Hf2Zr4GaSb2 (Amm2)

Hf2Zr4GaSb2 was modelled from Hf6GaSb2 (P-62m; itself a constructed crystal) by replacing 66.7% of the Hf by Zr in an ordered pattern.

r2SCAN: meta-GGA DFT (our DFT code), gave the structure
HSE06: hybrid DFT (our DFT code), relaxed for itself
PBEsol: plane-wave DFT (our DFT code), relaxed for itself

Computing times, on virtual CPUs of a shared AMD EPYC server
Method | k-points | One run
r2SCAN (our DFT code) | 5×5×9 | 96 s on 1 CPU
PBEsol (our DFT code) | 5×5×9 | 56 s on 1 CPU
rSCAN (VASP) | 5×5×9 | not given
HSE06 (our DFT code) | 5×5×9 | 79 s on 8 CPUs
HISS (our DFT code) | 5×5×9 | 69 s on 8 CPUs
One run is the wall time to compute the 9-atom cell from scratch, at fixed geometry with those k-points, plus any analysis of its bands, orbitals and charges, which differs between methods.

HSE06 tends to make a metal's bands too wide and its moments too large, so a GGA is often nearer to measurement. The density of states is a broadened average over interpolated bands, and can be 20% or more from the value at the Fermi level itself.

Formation energy (eV/atom): r2SCAN gives −0.718, HSE06 gives −0.746, PBEsol gives −0.674
Volume per atom (Å³): r2SCAN gives 21.70, HSE06 gives 21.56, PBEsol gives 21.06
Bulk modulus (GPa): r2SCAN gives 121, PBEsol gives 125
Density of states within 0.4 eV of E_F (states/eV per atom): r2SCAN gives 0.39, HSE06 gives 0.30, PBEsol gives 0.44
Shear modulus (GPa): r2SCAN gives 66, PBEsol gives 66

It has no band gap in r2SCAN, and the states at the Fermi level are mainly Zr d and Hf d. It has none in HSE06 or HISS either.

At 0 K, PBEsol finds no imaginary vibration at the zone centre. Its r2SCAN energy of mixing from Hf6GaSb2 and Zr6GaSb2 in the P-62m structure is −30 meV/atom.

The crystal is orthorhombic (Amm2). Its primitive cell in JSON:
{"lattice_angstrom": [[7.5776, -0.0046, 0.0], [-3.7928, 6.5693, 0.0], [0.0, 0.0, 3.9239]], "species": ["Ga", "Sb", "Sb", "Zr", "Zr", "Zr", "Zr", "Hf", "Hf"], "fractional": [[0.0, 0.0011, 0.0], [0.335, 0.6671, 0.5], [0.665, 0.3321, 0.5], [0.4025, 0.9999, 0.0], [0.5975, 0.5974, 0.0], [0.0, 0.4013, 0.0], [0.0, 0.7568, 0.5], [0.7581, 0.0013, 0.5], [0.2419, 0.2432, 0.5]]}